Relaxed structures: amorphous SiO2/HfO2 with an oxide layer of 50% Ag and 50% Nd

Each slab has the added oxide between SiO2 below and HfO2 above. Learned potentials melted, quenched and relaxed it. DFT then relaxed only its middle, for up to 12 steps.

A slab (Ag4Hf24Nd4O104Si24), relaxed in r2SCAN:
160
Lattice="10.5 0 0 0 10.5 0 0 0 29" pbc="T T F"
O 10.183 8.895 5.195
O 0.717 1.18 5.419
O 10.373 3.712 5.544
O 9.416 6.224 5.467
O 7.665 4.291 5.816
O 4.187 0.811 5.913
Si 0.645 10.102 5.891
O 5.076 3.48 5.958
Si 9.2 7.764 5.961
O 7.568 8.087 6.015
O 2.205 9.547 6.046
O 2.51 2.918 6.095
Si 9.216 4.729 6.12
Si 0.905 2.618 6.221
O 4.89 8.663 6.368
Si 3.995 2.358 6.487
O 5.842 6.102 6.526
Si 6.223 4.49 6.564
Si 3.746 9.859 6.587
Si 6.169 7.696 6.824
O 10.27 10.38 7.224
O 9.73 7.758 7.496
O 0.59 2.769 7.841
O 9.373 4.705 7.75
O 4.166 2.169 8.107
O 6.368 3.982 8.092
Si 9.988 9.17 8.238
O 3.679 10.112 8.207
O 6.127 0.39 8.389
O 6.428 7.874 8.447
Si 10.389 3.931 8.763
Si 4.596 0.791 8.87
O 0.977 9.071 8.858
O 8.571 9.499 8.915
O 3.856 4.798 9.085
Si 7.428 0.109 9.348
O 1.129 4.911 9.278
Si 5.42 4.346 9.43
O 8.127 1.539 9.505
O 2.604 7.093 9.543
Si 2.576 5.493 9.803
Si 6.563 7.242 9.92
O 6.16 5.694 9.975
O 9.846 3.277 10.122
Si 1.662 8.296 10.108
O 4.16 0.914 10.416
O 5.39 8.138 10.648
Si 9.26 1.827 10.655
O 5.468 3.368 10.701
O 7.956 7.405 10.673
O 10.108 0.517 10.909
O 6.985 10.123 10.889
O 0.498 7.732 11.038
O 2.527 9.365 10.986
O 2.658 5.263 11.438
Ag 10.236 5.67 11.432
Si 3.399 0.043 11.593
Ag 7.589 4.457 11.588
Si 5.922 9.171 11.743
Nd 9.21 9.011 11.761
O 8.508 2.305 12.017
O 4.717 9.996 12.402
O 4.603 6.634 12.608
O 2.792 1.049 12.69
Nd 4.541 2.711 12.812
Si 3.184 5.874 12.872
O 6.578 8.355 12.996
O 9.818 4.569 13.294
O 8.319 10.457 13.346
Si 8.124 1.544 13.425
O 7.113 5.885 13.497
O 2.09 6.885 13.531
Si 5.893 6.944 13.536
O 9.904 7.599 13.639
O 6.596 2.065 13.662
O 3.584 4.634 13.819
Hf 8.98 5.825 14.317
Si 0.878 7.526 14.429
O 9.178 2.008 14.589
O 1.182 9.003 14.967
O 3.867 2.353 15.142
O 5.354 7.042 15.051
Nd 2.605 0.438 15.157
Ag 9.269 9.534 15.246
O 0.406 6.39 15.53
O 4.371 9.782 15.605
Ag 6.011 1.386 15.676
O 8.448 4.606 15.858
Hf 9.754 3.052 16.118
O 1.064 3.829 16.304
Nd 3.941 4.308 16.254
Hf 5.526 8.486 16.405
O 7.292 9.383 16.46
O 6.04 3.947 17.362
Hf 0.625 5.522 17.416
O 1.767 0.789 17.475
O 9.331 1.62 17.506
O 2.58 6.087 17.488
O 6.484 6.708 17.502
O 9.369 6.671 17.594
O 6.329 1.103 17.821
Hf 7.654 5.048 17.827
Hf 8.018 0.024 18.013
O 9.582 4.185 17.973
O 10.011 9.516 18.173
O 4.594 8.384 18.251
O 3.824 3.259 18.356
Si 0.975 10.225 18.446
O 1.932 9.002 18.799
Hf 5.745 2.534 19.001
Hf 2.813 7.273 19.082
Hf 2.48 2.105 19.188
Hf 9.425 7.688 19.228
O 7.677 8.838 19.187
Hf 9.474 2.637 19.349
O 7.596 3.556 19.333
Hf 6.094 7.49 19.286
O 0.943 3.33 19.358
O 0.799 6.515 19.448
O 0.769 0.738 19.727
O 7.863 6.274 19.695
O 8.124 0.997 19.77
O 4.291 1.194 19.771
O 4.45 6.281 19.774
O 2.601 2.19 21.362
O 6.1 2.188 21.362
O 9.607 2.192 21.364
O 2.6 7.44 21.36
O 6.104 7.436 21.358
O 9.611 7.442 21.361
O 2.598 4.912 21.559
O 6.1 4.91 21.555
O 9.601 4.913 21.555
O 2.602 10.163 21.562
O 6.101 10.16 21.556
O 9.603 10.163 21.561
Hf 0.852 0.778 21.848
Hf 4.351 0.776 21.847
Hf 7.851 0.774 21.848
Hf 0.85 6.029 21.845
Hf 4.348 6.024 21.841
Hf 7.85 6.025 21.843
Hf 2.597 3.44 22.947
Hf 6.098 3.438 22.947
Hf 9.601 3.442 22.948
Hf 2.602 8.688 22.947
Hf 6.101 8.686 22.945
Hf 9.604 8.691 22.949
O 0.851 2.148 23.32
O 4.349 2.143 23.32
O 7.847 2.143 23.319
O 0.851 7.396 23.321
O 4.352 7.391 23.314
O 7.852 7.393 23.314
O 0.847 4.59 23.374
O 4.349 4.584 23.368
O 7.849 4.586 23.37
O 0.853 9.838 23.377
O 4.353 9.833 23.372
O 7.849 9.835 23.373

A slab (Ag4Hf24Nd4O104Si24), relaxed in r2SCAN:
160
Lattice="10.5 0 0 0 10.5 0 0 0 29" pbc="T T F"
O 1.71 0.561 5.19
O 2.025 3.406 5.317
O 8.828 3.955 5.628
O 2.77 6.049 5.579
O 9.518 6.581 5.569
O 4.935 7.755 5.692
O 2.35 8.626 5.697
O 10.242 9.147 5.663
Si 1.447 2 5.91
O 10.325 1.927 6.033
Si 1.227 9.735 6.033
O 7.623 1.511 6.138
Si 3.375 7.465 6.148
O 7.717 8.217 6.244
Si 2.111 4.739 6.293
Si 8.882 2.516 6.405
Si 9.522 5.212 6.412
Si 9.323 7.994 6.351
Si 6.15 8.318 6.664
O 0.576 4.932 6.792
O 5.924 9.937 6.756
Si 6.875 0.625 7.304
O 2.175 1.933 7.368
O 3.033 4.495 7.589
O 1.116 10.161 7.622
O 8.635 5.38 7.779
O 3.365 7.484 7.773
O 9.944 7.774 7.858
O 8.842 2.826 8.003
O 5.944 7.46 8.044
O 8.086 10.448 8.149
O 5.98 1.523 8.296
Si 1.67 0.915 8.52
Si 8.258 4.146 8.755
Si 4.543 7.228 8.862
O 6.67 3.954 8.978
Si 3.451 4.433 9.115
O 3.128 0.279 9.239
Si 9.657 8.014 9.437
Si 5.836 2.665 9.52
O 4.272 3.107 9.473
O 4.361 5.746 9.469
O 0.588 1.256 9.657
Si 7.629 9.995 9.672
O 8.107 8.442 9.779
O 2.031 4.312 9.915
O 4.253 8.368 9.973
O 0.101 9.183 10.047
O 6.033 10.129 9.967
Si 4.304 9.993 10.138
O 8.983 4.242 10.183
O 9.906 6.688 10.296
Si 10.326 0.172 10.649
O 8.671 0.348 10.636
O 6.269 2.426 11.047
Si 9.451 5.42 11.176
Si 1.788 4.533 11.48
O 4.071 10.449 11.655
O 0.291 4.921 11.918
O 2.855 5.7 11.851
O 0.417 0.352 12.127
O 8.261 5.671 12.247
Ag 6.396 0.747 12.398
O 2.114 3.212 12.385
Ag 7.856 7.755 12.657
Nd 2.551 0.671 13.077
Ag 9.075 1.005 13.323
Si 3.274 6.097 13.35
Nd 6.961 4.19 13.453
O 7.499 9.689 13.513
O 2.775 7.602 13.643
O 4.856 5.914 13.68
Si 2.386 3.44 14.029
O 3.702 2.516 14.166
O 2.459 5.03 14.301
O 8.502 2.846 14.465
O 1.15 2.724 14.766
O 3.126 9.921 14.899
Si 2.652 8.374 15.082
Si 7.393 9.306 15.096
O 6.152 8.302 15.331
O 6.984 5.353 15.383
Hf 5.324 6.497 15.634
O 1.156 8.294 15.624
O 8.769 8.661 15.643
Hf 9.916 2.568 15.805
O 7.019 0.121 15.997
O 10.314 0.569 16.072
O 3.69 7.725 16.134
O 4.37 4.855 16.439
Ag 3.777 2.656 16.454
O 10.033 4.438 16.587
Hf 10.329 9.245 16.712
Nd 4.477 10.046 17.032
O 2.791 1.006 17.631
O 8.849 2.153 17.626
Nd 7.809 5.318 17.597
O 5.787 1.511 17.819
O 5.759 6.694 17.762
O 9.602 6.831 17.823
Hf 7.576 0.488 17.902
Hf 0.438 5.19 18.216
O 2.343 6.005 18.207
Hf 4.295 5.148 18.363
O 9.025 9.609 18.409
O 0.897 8.716 18.599
O 6.369 9.488 18.557
O 0.979 3.302 18.684
O 6.15 4.262 18.843
O 3.898 8.767 18.902
Hf 2.383 1.895 19.304
O 3.749 3.467 19.262
O 9.277 4.464 19.252
Hf 2.353 7.649 19.427
Hf 5.768 7.873 19.445
Hf 5.632 2.467 19.529
Hf 9.585 2.544 19.484
Hf 9.499 7.926 19.465
O 7.651 7.006 19.814
O 7.629 1.523 19.867
O 0.567 1.192 20.015
O 0.544 6.546 20.019
O 4.203 6.482 20.01
O 4.151 1.127 20.075
O 2.363 2.505 21.634
O 5.863 2.512 21.639
O 9.357 2.509 21.628
O 2.371 7.753 21.629
O 5.878 7.76 21.633
O 9.362 7.755 21.624
O 2.368 5.226 21.829
O 5.867 5.232 21.836
O 9.367 5.226 21.825
O 2.37 10.478 21.821
O 5.868 10.482 21.828
O 9.364 10.481 21.818
Hf 0.616 1.093 22.107
Hf 4.118 1.096 22.119
Hf 7.616 1.1 22.113
Hf 0.617 6.339 22.111
Hf 4.118 6.344 22.118
Hf 7.62 6.348 22.115
Hf 2.364 3.755 23.221
Hf 5.865 3.762 23.225
Hf 9.363 3.756 23.217
Hf 2.369 9.007 23.212
Hf 5.873 9.01 23.217
Hf 9.368 9.008 23.207
O 0.608 2.459 23.582
O 4.111 2.462 23.595
O 7.616 2.467 23.591
O 0.615 4.903 23.645
O 4.112 4.905 23.649
O 7.617 4.91 23.646
O 0.617 7.712 23.577
O 4.123 7.712 23.588
O 7.627 7.716 23.59
O 0.619 10.153 23.632
O 4.118 10.153 23.641
O 7.621 10.16 23.639

A slab (Ag4Hf24Nd4O104Si24), relaxed in r2SCAN:
160
Lattice="10.5 0 0 0 10.5 0 0 0 29" pbc="T T F"
O 8.546 9.016 5.147
O 9.991 1.163 5.344
O 8.214 6.169 5.376
O 1.482 3.083 5.772
O 9.409 3.753 5.789
Si 7.879 7.685 5.91
Si 9.007 10.452 5.898
O 6.736 4.058 5.972
O 7.59 0.715 6.115
Si 10.462 2.546 6.133
O 2.165 5.665 6.056
O 6.249 7.796 6.065
Si 8.198 4.75 6.219
O 4.088 3.887 6.393
O 3.49 7.952 6.359
Si 2.477 4.132 6.54
O 5.176 10.099 6.581
Si 4.969 8.501 6.803
Si 5.566 3.624 7.021
Si 2.273 7.023 6.954
O 0.841 7.789 7.003
Si 6.334 0.602 7.133
O 9.816 9.944 7.223
O 5.664 2.043 7.333
O 8.616 7.689 7.348
O 10.492 2.224 7.715
Si 10.016 8.405 7.724
O 8.33 4.993 7.836
O 2.137 4.033 8.125
O 5.89 4.426 8.42
O 4.992 8.235 8.392
O 6.987 0.029 8.498
O 2.608 6.528 8.479
Si 7.31 4.896 9.1
Si 0.101 1.736 9.261
Si 2.459 5.139 9.27
O 9.923 8.036 9.323
O 1.146 0.532 9.518
O 9.058 1.431 9.758
O 7.582 6.357 9.808
Si 4.314 8.524 9.846
O 2.84 9.182 9.948
Si 6.768 10.133 10.024
O 7.663 3.692 10.148
O 3.717 4.575 10.107
O 0.587 2.888 10.267
O 1.263 5.345 10.347
Si 8.64 7.591 10.304
O 7.812 9.024 10.446
O 5.292 9.695 10.421
Si 2.21 0.022 10.688
O 6.67 1.185 10.742
Si 8.011 2.223 10.706
O 4.477 7.21 10.732
O 3.498 1.076 10.821
Si 0.957 4.062 11.291
Si 4.852 1.327 11.686
Si 3.836 4.14 11.671
O 4.92 2.94 11.814
O 9.12 7.21 11.766
O 2.318 3.685 12.129
O 1.519 10.375 12.126
O 8.525 2.28 12.223
O 10.213 4.331 12.244
Si 4.5 7.006 12.363
O 4.36 5.372 12.551
Ag 0.592 8.265 12.657
O 5.238 0.441 12.889
O 3.23 7.815 12.945
O 5.868 7.483 13.028
Si 9.268 3.37 13.183
Nd 7.853 6.593 13.65
O 8.268 4.366 13.923
Ag 6.878 10.206 13.964
O 10.24 2.718 14.287
Nd 1.305 0.966 14.45
O 9.996 7.031 14.455
Ag 4.221 9.059 14.519
Ag 2.338 6.857 14.553
O 3.48 1.26 15.026
O 7.96 9.263 15.513
O 0.565 9.585 15.51
Nd 9.987 4.779 15.772
O 1.519 5.77 16.036
Hf 9.644 8.219 15.973
O 8.191 6.341 16.099
Si 4.551 1.123 16.208
O 5.22 10.112 16.199
O 5.804 2.106 16.462
O 1.173 1.494 16.769
Hf 6.907 9.545 17.337
Nd 1.874 9.698 17.515
O 3.612 1.149 17.618
O 0.43 7.725 17.562
O 5.925 7.759 17.568
O 8.544 4.186 17.67
O 7.974 0.855 17.835
O 0.621 4.324 17.829
O 5.999 4.562 17.781
O 3.16 7.745 17.766
O 8.451 8.21 17.819
Hf 7.023 2.774 17.947
O 3.16 4.367 17.898
Hf 7.172 6.2 17.935
Hf 1.862 6.117 18.019
Hf 1.867 2.725 18.131
O 5.659 9.839 19.008
O 0.236 9.86 19.066
Hf 4.514 7.922 19.221
O 5.596 2.565 19.344
Hf 4.561 4.52 19.322
Hf 9.76 7.983 19.348
Hf 9.373 0.831 19.382
O 0.268 2.422 19.376
Hf 9.741 4.341 19.352
Hf 4.446 0.858 19.471
O 0.377 6.157 19.519
O 8.364 6.137 19.629
O 5.648 6.249 19.554
O 3.035 2.52 19.828
O 8.263 2.697 19.788
O 3.141 6.141 19.788
O 3.166 9.692 19.756
O 8.375 9.616 19.926
O 4.242 0.889 21.457
O 9.494 0.891 21.466
O 4.24 4.393 21.459
O 9.491 4.394 21.466
O 4.242 7.891 21.458
O 9.493 7.89 21.465
O 1.714 0.896 21.657
O 6.966 0.898 21.657
O 1.712 4.395 21.654
O 6.965 4.397 21.657
O 1.715 7.895 21.656
O 6.966 7.897 21.659
Hf 2.828 2.647 21.942
Hf 8.08 2.647 21.949
Hf 2.829 6.145 21.942
Hf 2.83 9.645 21.943
Hf 8.081 6.146 21.951
Hf 8.082 9.647 21.95
Hf 0.246 0.895 23.049
Hf 5.493 0.895 23.043
Hf 0.246 4.395 23.048
Hf 5.493 4.395 23.043
Hf 0.245 7.895 23.048
Hf 5.493 7.895 23.044
O 4.198 2.644 23.413
O 9.45 2.647 23.422
O 4.2 6.147 23.414
O 9.451 6.147 23.424
O 4.2 9.643 23.416
O 9.452 9.643 23.423
O 1.391 2.646 23.47
O 6.639 2.646 23.471
O 1.393 6.144 23.469
O 6.64 6.145 23.471
O 1.392 9.646 23.469
O 6.64 9.648 23.47

A slab (Ag4Hf24Nd4O104Si24), relaxed in r2SCAN:
160
Lattice="10.5 0 0 0 10.5 0 0 0 29" pbc="T T F"
O 1.194 2.421 5.23
O 9.444 0.815 5.59
O 1.853 4.984 5.613
O 3.773 2.955 5.655
O 1.628 7.661 5.708
Si 2.246 3.444 5.948
O 3.962 6.274 5.934
O 5.391 8.342 5.864
O 7.312 9.922 5.889
O 5.031 0.62 6.004
O 1.341 10.381 6.009
Si 0.433 1.247 6.052
O 9.752 8.802 6.178
Si 2.404 6.354 6.303
O 6.418 5.698 6.435
Si 0.856 8.887 6.446
Si 8.786 10.09 6.441
Si 5.823 9.786 6.478
Si 4.861 2.137 6.562
O 6.269 3.005 6.574
Si 5.295 6.881 6.578
Si 6.443 4.4 7.427
O 2.088 3.343 7.547
O 0.125 1.775 7.555
O 2.34 6.485 7.932
O 1.108 8.76 8.044
O 4.353 1.982 8.114
O 5.719 9.681 8.106
O 8.699 10.322 8.057
O 5.27 7.155 8.18
O 5.158 4.375 8.423
Si 0.986 2.712 8.535
O 7.704 4.504 8.458
Si 1.553 7.498 8.945
Si 5.941 8.342 9.035
O 0.121 3.906 9.183
Si 4.819 3.048 9.264
O 7.53 8.334 9.335
O 0.25 6.645 9.453
Si 8.508 9.633 9.516
O 1.575 1.719 9.685
O 6.263 2.759 9.957
Si 7.507 3.851 9.998
O 2.514 8.006 10.104
Si 0.418 5.174 10.16
O 2.017 5.141 10.408
O 5.187 8.499 10.45
O 9.783 9.131 10.398
O 7.861 0.277 10.508
O 8.656 2.833 10.486
O 3.847 3.376 10.487
O 4.427 5.956 10.934
O 7.285 5.042 11.092
Si 1.385 1.169 11.215
Si 3.35 4.763 11.184
Si 8.684 1.461 11.328
O 2.048 10.181 11.421
O 10.247 1.074 11.481
O 10.158 4.958 11.528
Si 4.832 7.359 11.593
Si 2.242 8.6 11.581
Ag 5.628 0.023 11.731
O 8.763 7.182 11.755
Si 9.802 8.406 11.874
O 0.871 7.918 12.145
Si 7.591 6.177 12.243
O 2.001 2.109 12.306
O 6.226 7.131 12.369
O 3.599 8.111 12.398
O 2.997 4.689 12.746
O 8.001 1.622 12.776
Nd 0.809 3.842 13.097
O 9.43 9.112 13.28
O 7.956 5.688 13.735
O 5.489 0.314 13.885
Ag 4.565 4.002 13.858
Ag 10.174 0.46 14.224
Hf 6.851 1.579 14.409
O 10.475 2.479 14.789
O 6.267 3.435 14.827
O 0.38 5.212 14.929
Nd 9.906 7.258 14.852
O 5.501 6.669 15.056
Nd 5.605 8.867 15.368
Hf 6.819 5.38 15.543
O 1.165 8.477 15.579
O 7.358 0.383 15.881
Hf 10.396 3.819 16.264
O 8.056 7.064 16.27
O 8.434 4.004 16.415
O 3.716 8.836 16.573
Ag 1.175 0.407 16.685
Si 2.261 8.114 16.725
O 2.4 6.524 16.994
O 6.012 5.014 17.407
O 0.88 2.494 17.498
O 6.315 9.029 17.622
O 6.165 2.099 17.808
O 0.303 5.239 17.8
Hf 7.383 0.354 17.944
O 1.653 8.901 18.061
O 8.808 1.726 18.239
Hf 7.621 3.565 18.239
O 8.945 9.43 18.186
Hf 7.756 7.617 18.251
O 8.016 5.596 18.64
Hf 2.282 5.521 18.737
O 3.637 0.71 19.027
O 3.827 4.068 19.024
Nd 4.456 9.083 19.13
O 3.799 6.756 19.217
Hf 0.052 2.216 19.297
Hf 5.363 5.511 19.276
Hf 0.106 8.938 19.335
Hf 4.829 2.134 19.361
Hf 9.843 5.521 19.533
O 9.2 7.476 19.647
O 9.094 3.638 19.676
O 6.332 7.325 19.73
O 0.687 0.327 19.824
O 6.32 0.372 19.751
O 1.139 6.981 19.812
O 6.327 3.756 19.886
O 1.149 3.958 19.872
O 5.15 2.042 21.491
O 10.4 2.043 21.489
O 5.149 5.545 21.49
O 10.399 5.545 21.488
O 5.149 9.043 21.488
O 10.399 9.046 21.488
O 2.428 2.036 21.686
O 7.678 2.038 21.686
O 2.428 5.535 21.685
O 7.678 5.535 21.687
O 2.427 9.036 21.685
O 7.677 9.036 21.684
Hf 1.314 0.286 21.974
Hf 6.564 0.286 21.973
Hf 1.315 3.786 21.973
Hf 6.565 3.788 21.975
Hf 1.315 7.287 21.971
Hf 6.565 7.286 21.974
Hf 3.9 2.035 23.075
Hf 9.151 2.037 23.075
Hf 3.9 5.536 23.074
Hf 9.151 5.536 23.073
Hf 3.901 9.035 23.073
Hf 9.151 9.036 23.074
O 5.196 0.288 23.445
O 10.446 0.291 23.447
O 5.195 3.79 23.446
O 10.446 3.792 23.444
O 5.196 7.291 23.447
O 10.446 7.291 23.444
O 2.755 0.285 23.499
O 8.005 0.286 23.498
O 2.754 3.785 23.5
O 8.005 3.786 23.502
O 2.755 7.285 23.497
O 8.006 7.286 23.499

A slab (Ag4Hf24Nd4O104Si24), relaxed in r2SCAN:
160
Lattice="10.5 0 0 0 10.5 0 0 0 29" pbc="T T F"
O 4.05 3.231 5.238
O 6.595 4.036 5.311
O 1.349 4.02 5.491
O 7.47 6.649 5.502
O 6.12 1.372 5.648
O 3.249 5.728 5.721
O 5.039 7.69 5.657
Si 5.555 2.891 5.823
O 9.084 4.483 5.91
O 6.96 9.418 5.858
Si 2.902 4.169 5.971
Si 7.578 5.099 6.075
Si 6.583 7.89 6.138
O 8.576 0.774 6.33
Si 0.034 3.964 6.475
Si 3.808 7.034 6.485
Si 7.029 0.372 6.584
O 2.605 8.134 6.595
O 0.534 10.145 6.827
O 0.008 2.388 6.863
Si 9.966 0.881 7.14
O 5.448 2.96 7.429
Si 1.488 8.949 7.481
O 2.979 3.756 7.562
O 6.995 5.216 7.611
O 0.316 5.029 7.667
O 6.71 7.757 7.762
O 4.504 6.445 7.859
O 0.514 7.755 8.037
O 6.599 0.377 8.209
Si 6.077 6.374 8.329
Si 4.164 3.02 8.386
O 2.411 9.719 8.566
O 9.461 0.794 8.669
Si 0.559 6.25 8.678
O 3.743 1.508 8.795
Si 2.649 0.56 9.442
O 1.332 1.527 9.566
O 9.669 6.505 9.639
Si 6.933 10.06 9.637
O 1.856 6.175 9.667
O 4.574 3.761 9.759
O 6.051 5.888 9.842
O 7.955 8.771 9.769
Si 10.291 1.282 9.966
O 5.517 9.545 10.228
O 7.436 0.787 10.586
O 9.475 2.533 10.596
Si 8.685 7.471 10.574
Si 5.727 4.496 10.655
O 7.014 3.45 10.781
O 1.333 8.507 10.761
O 3.163 0.035 10.879
O 3.726 7.817 10.902
Si 2.224 7.139 10.976
Si 7.948 2.205 11.142
O 10.359 0.223 11.171
Si 4.244 9.34 11.2
O 7.771 6.557 11.529
O 9.501 8.294 11.715
Si 0.258 9.237 11.675
O 5.247 4.843 12.126
O 1.941 6.452 12.379
Ag 5.959 7.146 12.744
O 8.252 1.885 12.75
O 4.553 9.536 12.774
Ag 8.861 5.386 12.916
O 0.712 9.582 13.18
O 5.648 1.862 13.317
Si 7.137 1.521 13.922
Nd 0.256 1.798 13.863
O 9.888 4.052 14.2
Hf 4.524 0.369 14.263
Nd 5.245 4.156 14.283
O 2.666 1.213 14.429
O 6.964 0.006 14.454
Nd 2.284 6.277 14.626
O 9.038 8.309 14.553
Si 10.454 9.067 14.562
O 4.608 6.605 14.657
O 3.047 4.037 14.838
O 9.943 0.068 15.091
O 7.456 2.518 15.133
O 1.087 8.192 15.28
O 4.659 9.557 15.688
O 4.823 2.182 15.929
O 0.627 2.531 16.02
Hf 8.071 9.374 15.982
Hf 2.739 2.474 16.088
O 6.481 4.708 16.118
Hf 9.787 4.241 16.151
Hf 4.99 7.717 16.249
O 1.047 5.225 16.412
O 7.011 7.773 16.534
Ag 2.048 9.518 16.686
Hf 6.53 2.468 17.049
O 8.997 5.91 17.141
O 3.185 7.41 17.053
O 7.36 0.528 17.259
O 2.813 0.853 17.442
O 8.467 3.258 17.422
O 9.476 9.153 17.383
Ag 10.442 0.706 17.476
Hf 7.003 5.687 17.693
O 2.849 3.931 17.757
Si 1.518 4.924 17.956
O 5.334 6.726 18.174
O 0.318 3.966 18.532
O 6.038 3.986 18.485
O 1.469 6.353 18.729
O 5.367 1.623 18.782
O 5.334 9.508 18.819
Nd 9.726 7.451 18.859
Hf 3.522 7.15 19.039
Hf 3.759 0.223 19.101
Hf 6.994 0.024 19.189
Hf 4.252 3.507 19.334
Hf 9.038 3.579 19.332
O 8.189 5.37 19.6
O 8.09 1.849 19.74
O 2.809 8.947 19.693
O 8.05 8.949 19.734
O 3.005 1.992 19.829
O 3.429 5.299 19.82
O 4.235 0.153 21.398
O 9.484 0.154 21.392
O 4.232 3.65 21.399
O 9.482 3.651 21.394
O 4.23 7.148 21.392
O 9.479 7.149 21.387
O 6.952 0.149 21.589
O 1.705 0.153 21.592
O 6.951 3.648 21.591
O 1.702 3.651 21.593
O 6.95 7.15 21.581
O 1.699 7.151 21.582
Hf 2.819 1.902 21.883
Hf 8.068 1.9 21.876
Hf 2.816 5.402 21.877
Hf 8.066 5.4 21.87
Hf 2.816 8.9 21.874
Hf 8.066 8.899 21.869
Hf 0.229 0.149 22.979
Hf 5.481 0.147 22.983
Hf 5.48 3.649 22.984
Hf 0.227 3.651 22.982
Hf 5.479 7.148 22.977
Hf 0.227 7.15 22.974
O 9.429 5.405 23.35
O 4.182 8.898 23.349
O 9.431 8.901 23.344
O 1.373 1.901 23.406
O 4.182 1.903 23.363
O 6.625 1.897 23.403
O 9.43 1.902 23.354
O 1.372 5.403 23.4
O 4.18 5.403 23.354
O 6.624 5.401 23.398
O 1.374 8.897 23.399
O 6.625 8.896 23.399

A slab (Ag4Hf24Nd4O104Si24), relaxed in r2SCAN:
160
Lattice="10.5 0 0 0 10.5 0 0 0 29" pbc="T T F"
O 5.556 5.339 5.319
O 2.915 6.08 5.346
O 4.749 7.971 5.44
O 3.831 10.454 5.359
O 6.627 9.704 5.463
O 1.243 9.675 5.594
Si 4.431 6.442 5.825
O 7.293 3.114 5.872
O 9.223 9.119 5.862
Si 5.069 9.499 5.899
O 1.045 4.351 5.98
O 0.517 7.113 5.978
Si 2.395 0.167 6.157
O 1.891 1.73 6.212
Si 1.555 5.878 6.236
O 9.864 2.401 6.283
Si 6.113 4.17 6.318
Si 0.204 8.68 6.37
Si 7.862 9.688 6.54
Si 0.844 2.901 6.716
Si 8.362 2.306 6.849
O 4.822 3.277 6.79
O 8.015 0.734 7.028
O 4.457 6.346 7.439
O 5.171 9.845 7.498
O 2.683 10.059 7.644
O 6.718 4.893 7.657
O 1.917 5.953 7.817
O 7.599 8.615 7.755
O 0.293 8.938 7.977
O 8.348 3.036 8.32
O 0.941 3.118 8.33
Si 4.509 2.993 8.37
Si 3.371 5.82 8.502
Si 4.021 10.445 8.479
O 3.85 1.557 8.569
Si 7.117 3.914 8.9
O 3.652 4.265 8.919
O 5.898 2.908 9.165
Si 7.89 8.299 9.294
O 8.338 6.797 9.522
O 9.765 4.675 9.588
Si 0.34 9.081 9.587
Si 0.607 3.796 9.764
O 3.287 6.746 9.831
O 9.19 9.268 9.815
O 4.16 9.974 10.029
O 0.788 7.632 10.104
O 7.347 4.589 10.347
O 0.93 10.38 10.322
O 1.552 4.967 10.399
Si 8.711 5.52 10.464
O 6.999 8.921 10.501
Si 1.872 6.554 10.692
O 0.57 2.541 10.775
O 8.113 0.807 11.075
O 2.835 1.317 11.343
O 5.479 1.426 11.329
Si 8.264 9.696 11.3
Si 4.18 0.459 11.377
Si 1.205 1.153 11.407
O 9.087 5.624 11.986
Si 6.93 1.348 12.065
O 5.888 6.345 12.139
O 2.076 6.835 12.217
O 9.106 8.985 12.398
O 7.282 2.694 12.836
Hf 6.23 4.562 12.784
Ag 0.397 4.669 12.796
O 4.335 10.064 12.752
O 0.72 0.972 12.891
Nd 4.164 7.486 12.865
O 6.855 0.004 13.014
O 4.415 3.931 13.138
Ag 9.269 6.924 13.689
Si 5.55 10.155 14.002
O 1.913 3.939 14.127
Ag 9.316 9.99 14.302
Si 3.47 4.468 14.376
O 5.591 8.616 14.449
O 3.715 6.068 14.516
O 6.718 4.876 14.599
O 5.552 0.842 15.057
Nd 1.185 1.778 15.088
Ag 0.633 5.523 15.329
Nd 7.5 2.557 15.481
O 8.929 7.703 15.576
O 2.885 0.635 15.719
O 9.456 0.97 15.794
O 3.821 3.744 15.773
Nd 6.65 6.899 15.779
O 9.09 4.186 15.857
Hf 4.32 0.689 17.066
O 5.827 2.482 17.303
O 5.672 9.697 17.304
O 0.515 2.59 17.415
O 5.483 5.689 17.382
Hf 9.607 7.788 17.44
O 0.398 9.436 17.44
O 0.205 5.947 17.48
O 8.416 2.344 17.634
Hf 4.364 3.988 17.664
Hf 9.528 4.101 17.758
O 7.962 6.649 17.819
Hf 9.516 0.558 17.875
O 8.37 9.318 17.897
O 3.384 2.232 18.157
O 3.141 10.259 18.391
O 2.672 4.525 18.649
O 2.64 7.557 18.82
Hf 1.662 2.593 19.045
Hf 1.683 9.293 19.032
Hf 6.634 9.612 19
Hf 6.928 2.397 19.095
O 7.971 4.294 19.076
Hf 6.604 5.89 19.061
Hf 1.473 6.069 19.106
O 8.076 0.713 19.369
O 0.476 0.781 19.424
O 5.548 0.803 19.525
O 5.447 4.125 19.521
O 0.289 4.165 19.542
O 0.075 7.673 19.505
O 5.88 7.745 19.546
O 1.455 2.467 21.185
O 6.705 2.467 21.183
O 1.457 5.968 21.187
O 6.706 5.969 21.184
O 1.459 9.462 21.189
O 6.707 9.465 21.185
O 4.179 2.475 21.378
O 9.428 2.466 21.377
O 4.177 5.978 21.381
O 9.429 5.97 21.381
O 4.179 9.473 21.38
O 9.431 9.467 21.38
Hf 0.044 0.718 21.667
Hf 5.294 0.723 21.666
Hf 0.044 4.219 21.667
Hf 5.294 4.226 21.666
Hf 0.048 7.719 21.672
Hf 5.296 7.724 21.669
Hf 2.708 2.474 22.769
Hf 7.956 2.467 22.767
Hf 2.708 5.974 22.773
Hf 7.959 5.968 22.77
Hf 2.711 9.472 22.773
Hf 7.96 9.467 22.77
O 1.413 0.723 23.142
O 6.661 0.722 23.141
O 1.412 4.224 23.142
O 6.662 4.222 23.141
O 1.417 7.718 23.148
O 6.667 7.719 23.143
O 3.854 0.725 23.191
O 9.104 0.717 23.192
O 3.855 4.225 23.193
O 9.104 4.216 23.19
O 3.86 7.726 23.2
O 9.109 7.719 23.198
